Relaxed surfaces of Al2O3 (Pna21)

Miller indices refer to the conventional cell with roughly a = 4.8 Å, b = 8.3 Å, c = 9.0 Å. A slab's termination, or an adsorbate's site, needn't be the most stable one. Unless it was free, the lattice is the bulk crystal's, which may come from another functional.

A (010) slab with H2O added as an adsorbate (32 Al, 2 H and 49 O atoms), relaxed in r2SCAN with the first 20 atoms held:
83
Lattice="-9.6732 0 0 -4.8366 -8.9366 0 0 0 22.4293" pbc="T T F"
O -9.513 -5.503 5.601
O -4.676 -5.502 5.602
O -6.969 -3.442 5.615
O -2.133 -3.442 5.615
Al -8.282 -4.424 6.114
Al -3.445 -4.425 6.115
Al -10.413 -6.277 6.811
Al -5.577 -6.277 6.811
Al -10.978 -2.762 6.928
Al -6.141 -2.763 6.927
O -10.089 -8.063 7.083
O -5.252 -8.063 7.083
O -12.114 -5.785 7.06
O -7.278 -5.784 7.059
O -9.213 -3.094 7.122
O -4.376 -3.095 7.122
O -7.153 -1.123 7.325
O -2.316 -1.124 7.325
Al -8.63 -0.061 7.432
Al -3.794 -0.061 7.432
O -9.732 -5.686 8.418
O -4.9 -5.689 8.427
O -6.726 -3.413 8.504
O -1.891 -3.415 8.493
O -12.622 -7.953 8.601
O -7.786 -7.953 8.604
Al -12.902 -6.202 8.578
Al -8.061 -6.202 8.575
Al -6.227 -0.041 8.641
Al -8.317 -2.531 8.695
Al -3.481 -2.529 8.683
O -9.486 -1.043 8.683
O -4.648 -1.044 8.679
Al -1.386 -0.033 8.651
Al -10.585 -4.513 9.558
Al -5.745 -4.514 9.588
O -9.07 -3.579 9.941
O -4.238 -3.567 9.919
O -7.307 -1.166 9.905
O -2.471 -1.172 9.904
O -10.271 -8.022 9.995
O -5.432 -8.012 10.015
O -12.039 -5.644 10.012
O -7.202 -5.638 10.005
Al -3.929 -0.039 10.349
Al -8.771 -0.04 10.365
Al -11.042 -6.999 11.245
Al -6.198 -6.958 11.272
O -9.834 -5.56 11.283
O -5.039 -5.503 11.335
Al -8.247 -4.56 11.279
Al -3.455 -4.517 11.292
O -11.516 -3.517 11.282
O -6.701 -3.511 11.344
Al -6.451 -1.767 11.312
Al -1.597 -1.763 11.305
O -12.626 -7.887 11.434
O -7.772 -7.905 11.415
O -9.618 -1.229 11.487
O -4.791 -1.205 11.495
Al -10.696 -4.543 12.486
O -7.365 -5.655 12.589
O -12.142 -5.636 12.609
Al -5.877 -4.455 12.673
O -4.256 -3.589 12.725
O -10.126 -7.672 12.812
O -5.3 -7.589 12.844
O -7.269 -1.305 12.803
O -2.368 -1.333 12.83
O -9.245 -3.61 12.868
Al -8.369 -7.25 12.968
Al -13.204 -7.25 13.008
Al -4.042 -1.845 13.014
Al -8.955 -1.82 13.076
Al -6.258 -0.029 13.745
Al -6.225 -8.918 13.792
O -12.366 -7.964 14.31
O -7.606 -8.015 14.289
O -6.233 -3.631 14.299
O -5.16 -1.35 14.269
O -9.837 -1.069 14.319
H -5.821 -2.603 14.406
H -7.058 -3.755 14.774

A (010) slab with H2O added as an adsorbate (32 Al, 2 H and 49 O atoms), relaxed in r2SCAN with the first 20 atoms held:
83
Lattice="-9.6732 0 0 -4.8366 -8.9366 0 0 0 22.4293" pbc="T T F"
O -9.513 -5.503 5.601
O -4.676 -5.502 5.602
O -6.969 -3.442 5.615
O -2.133 -3.442 5.615
Al -8.282 -4.424 6.114
Al -3.445 -4.425 6.115
Al -10.413 -6.277 6.811
Al -5.577 -6.277 6.811
Al -10.978 -2.762 6.928
Al -6.141 -2.763 6.927
O -10.089 -8.063 7.083
O -5.252 -8.063 7.083
O -12.114 -5.785 7.06
O -7.278 -5.784 7.059
O -9.213 -3.094 7.122
O -4.376 -3.095 7.122
O -7.153 -1.123 7.325
O -2.316 -1.124 7.325
Al -8.63 -0.061 7.432
Al -3.794 -0.061 7.432
O -9.733 -5.686 8.424
O -4.891 -5.681 8.409
O -6.729 -3.416 8.497
O -1.886 -3.407 8.512
O -12.622 -7.955 8.599
O -7.784 -7.952 8.598
Al -12.899 -6.205 8.567
Al -8.063 -6.2 8.579
Al -6.223 -0.04 8.646
Al -1.398 -0.044 8.646
Al -8.315 -2.53 8.689
Al -3.477 -2.522 8.698
O -9.485 -1.041 8.681
O -4.646 -1.043 8.686
Al -10.576 -4.521 9.58
Al -5.74 -4.519 9.553
O -4.238 -3.555 9.939
O -9.096 -3.548 9.93
O -7.309 -1.174 9.905
O -2.473 -1.173 9.942
O -10.276 -8.02 10.004
O -5.441 -8.004 9.976
O -12.027 -5.637 9.984
O -7.207 -5.628 10.006
Al -8.793 -0.059 10.326
Al -3.941 -0.044 10.39
Al -6.245 -6.955 11.181
Al -11.068 -6.946 11.22
O -5.051 -5.499 11.223
O -9.877 -5.5 11.344
Al -3.434 -4.523 11.288
O -6.737 -3.454 11.345
Al -6.452 -1.719 11.337
O -12.629 -7.941 11.399
O -7.801 -7.863 11.43
Al -8.342 -4.431 11.35
Al -1.617 -1.79 11.365
O -11.564 -3.529 11.455
O -9.645 -1.182 11.488
O -4.78 -1.224 11.536
O -12.305 -5.697 12.493
Al -5.891 -4.524 12.485
O -7.374 -5.563 12.612
O -10.16 -7.628 12.757
O -5.339 -7.526 12.78
Al -10.698 -4.577 12.76
O -9.182 -3.489 12.773
Al -13.28 -7.187 12.852
O -4.428 -3.614 12.868
O -2.386 -1.316 12.889
O -7.241 -1.211 12.853
Al -8.412 -7.162 12.977
Al -8.943 -1.751 13.07
Al -4.08 -1.844 13.125
Al -10.989 -8.93 13.702
Al -6.271 -8.856 13.767
O -7.588 -7.883 14.282
O -12.278 -7.737 14.295
O -5 -1.073 14.339
O -9.766 -0.88 14.283
O -10.67 -5.177 14.401
H -11.795 -6.926 14.577
H -10.071 -4.774 15.033

A (010) slab with NH3 added as an adsorbate (32 Al, 3 H, 1 N and 48 O atoms), relaxed in r2SCAN with the first 20 atoms held:
84
Lattice="-9.6732 0 0 -4.8366 -8.9366 0 0 0 22.4293" pbc="T T F"
O -9.513 -5.503 5.601
O -4.676 -5.502 5.602
O -6.969 -3.442 5.615
O -2.133 -3.442 5.615
Al -8.282 -4.424 6.114
Al -3.445 -4.425 6.115
Al -10.413 -6.277 6.811
Al -5.577 -6.277 6.811
Al -10.978 -2.762 6.928
Al -6.141 -2.763 6.927
O -10.089 -8.063 7.083
O -5.252 -8.063 7.083
O -12.114 -5.785 7.06
O -7.278 -5.784 7.059
O -9.213 -3.094 7.122
O -4.376 -3.095 7.122
O -7.153 -1.123 7.325
O -2.316 -1.124 7.325
Al -8.63 -0.061 7.432
Al -3.794 -0.061 7.432
O -9.733 -5.69 8.422
O -4.898 -5.685 8.417
O -6.729 -3.417 8.494
O -1.889 -3.41 8.505
O -12.62 -7.953 8.598
O -7.784 -7.953 8.601
Al -12.902 -6.206 8.568
Al -8.062 -6.202 8.578
Al -1.391 -0.043 8.643
Al -8.316 -2.527 8.686
Al -3.48 -2.528 8.696
O -9.485 -1.044 8.679
O -4.648 -1.041 8.686
Al -6.224 -0.034 8.653
Al -10.575 -4.519 9.572
Al -5.75 -4.514 9.562
O -9.082 -3.559 9.924
O -4.239 -3.567 9.94
O -7.309 -1.173 9.906
O -2.472 -1.167 9.92
O -10.27 -8.012 10.017
O -5.433 -8.019 9.989
O -12.04 -5.632 9.991
O -7.21 -5.64 10.015
Al -8.776 -0.052 10.353
Al -3.937 -0.042 10.371
Al -6.207 -6.99 11.229
Al -11.049 -6.958 11.265
O -9.883 -5.495 11.322
O -5.019 -5.531 11.255
Al -3.419 -4.562 11.259
Al -8.304 -4.495 11.307
O -6.698 -3.498 11.302
Al -1.626 -1.761 11.342
Al -6.448 -1.746 11.323
O -12.613 -7.922 11.412
O -7.785 -7.891 11.436
O -11.566 -3.505 11.376
O -9.637 -1.205 11.501
O -4.785 -1.224 11.504
O -12.225 -5.678 12.541
Al -5.869 -4.536 12.488
O -7.331 -5.613 12.613
Al -10.726 -4.485 12.653
O -10.134 -7.569 12.839
O -5.301 -7.613 12.798
O -9.135 -3.573 12.761
O -7.217 -1.313 12.846
O -4.42 -3.609 12.898
O -2.422 -1.324 12.857
Al -13.214 -7.253 12.96
Al -8.365 -7.238 13.001
Al -8.907 -1.812 13.057
Al -4.125 -1.811 13.096
Al -11.069 -8.898 13.794
Al -6.238 -8.925 13.772
O -12.413 -7.947 14.298
O -7.532 -7.933 14.314
O -9.906 -1.172 14.302
O -5.009 -1.047 14.332
N -11.204 -3.897 14.481
H -2.537 -3.934 14.63
H -10.868 -2.925 14.616
H -10.786 -4.46 15.218

A (010) slab (32 Al and 48 O atoms), relaxed in r2SCAN with the first 20 atoms held:
80
Lattice="-9.6732 0 0 -4.8366 -8.9366 0 0 0 22.4293" pbc="T T F"
O -9.513 -5.503 5.601
O -4.676 -5.502 5.602
O -6.969 -3.442 5.615
O -2.133 -3.442 5.615
Al -8.282 -4.424 6.114
Al -3.445 -4.425 6.115
Al -10.413 -6.277 6.811
Al -5.577 -6.277 6.811
Al -10.978 -2.762 6.928
Al -6.141 -2.763 6.927
O -10.089 -8.063 7.083
O -5.252 -8.063 7.083
O -12.114 -5.785 7.06
O -7.278 -5.784 7.059
O -9.213 -3.094 7.122
O -4.376 -3.095 7.122
O -7.153 -1.123 7.325
O -2.316 -1.124 7.325
Al -8.63 -0.061 7.432
Al -3.794 -0.061 7.432
O -9.733 -5.688 8.415
O -4.897 -5.688 8.415
O -6.733 -3.412 8.497
O -1.896 -3.412 8.497
O -12.615 -7.952 8.597
O -7.778 -7.952 8.596
Al -12.9 -6.206 8.575
Al -8.063 -6.206 8.574
Al -6.225 -0.044 8.649
Al -1.388 -0.044 8.649
Al -8.318 -2.523 8.691
Al -3.482 -2.523 8.691
O -9.483 -1.044 8.68
O -4.646 -1.044 8.681
Al -10.583 -4.518 9.55
Al -5.747 -4.518 9.549
O -9.09 -3.555 9.93
O -4.253 -3.555 9.93
O -7.304 -1.161 9.924
O -2.467 -1.161 9.924
O -10.263 -8.022 10
O -5.426 -8.023 10
O -12.05 -5.629 10.007
O -7.213 -5.629 10.007
Al -8.771 -0.05 10.383
Al -3.934 -0.05 10.383
Al -11.035 -6.991 11.24
Al -6.198 -6.992 11.24
O -9.871 -5.513 11.25
O -5.034 -5.513 11.251
Al -8.292 -4.513 11.283
Al -3.456 -4.512 11.283
O -6.738 -3.485 11.333
O -1.901 -3.485 11.332
O -12.62 -7.88 11.433
O -7.784 -7.881 11.434
Al -6.453 -1.739 11.356
Al -1.617 -1.739 11.356
O -9.62 -1.22 11.515
O -4.784 -1.22 11.515
Al -10.724 -4.529 12.499
Al -5.887 -4.53 12.5
O -12.201 -5.591 12.606
O -7.365 -5.591 12.607
O -10.141 -7.562 12.809
O -5.304 -7.562 12.809
O -9.264 -3.596 12.847
O -4.427 -3.596 12.846
O -7.239 -1.318 12.871
O -2.402 -1.318 12.871
Al -13.212 -7.231 13.003
Al -8.375 -7.231 13.004
Al -8.94 -1.81 13.119
Al -4.103 -1.81 13.119
Al -11.072 -8.893 13.816
Al -6.235 -8.894 13.816
O -12.384 -7.911 14.315
O -7.547 -7.912 14.316
O -9.841 -1.035 14.328
O -5.005 -1.035 14.328
